Relaxed structures: Cmcm LaRh(010) on I4/mmm WSi2(001)

5 cells of LaRh(010) on 8 of WSi2(001), with [10-2] along [110]; the film is strained by +2.2% and −1.1% in the plane and −0.6% along its normal. The learned potential PET-MAD placed the film on the substrate, for up to three pairs of terminations. DFT then relaxed up to 6 Å on each side of the interface, with the rest of the substrate held and the rest of the film rigid, and the same atoms of each slab alone.

The strained slab of Cmcm LaRh(010) alone (20 La and 20 Rh atoms), relaxed in r2SCAN+rVV10:
40
Lattice="6.4072 6.4072 0 -6.4072 6.4072 0 0 0 22.4" pbc="T T F"
La 1.058 3.276 6.729
La -2.786 4.557 6.729
La 2.34 7.12 6.729
La -1.505 8.402 6.729
La -0.223 12.246 6.729
Rh -1.505 1.994 7.372
Rh 3.621 4.557 7.372
Rh -0.223 5.838 7.372
Rh -4.068 7.12 7.372
Rh 1.058 9.683 7.372
Rh -0.863 3.916 9.318
Rh -4.707 5.197 9.318
Rh 4.263 6.479 9.318
Rh 0.419 7.76 9.318
Rh -3.426 9.041 9.318
La 0.419 1.353 9.917
La 1.7 5.197 9.917
La -2.144 6.478 9.917
La 2.982 9.041 9.917
La -0.862 10.323 9.917
La -0.864 3.916 12.419
La -4.708 5.197 12.419
La 4.262 6.478 12.419
La 0.418 7.76 12.419
La -3.427 9.041 12.419
Rh 0.422 1.351 12.948
Rh 1.704 5.196 12.948
Rh -2.141 6.477 12.948
Rh 2.985 9.04 12.948
Rh -0.859 10.322 12.948
Rh 1.058 3.274 14.946
Rh -2.786 4.555 14.946
Rh 2.34 7.118 14.946
Rh -1.505 8.4 14.946
Rh -0.223 12.244 14.946
La -1.503 1.993 15.52
La 3.623 4.556 15.52
La -0.222 5.837 15.52
La -4.066 7.119 15.52
La 1.06 9.682 15.52
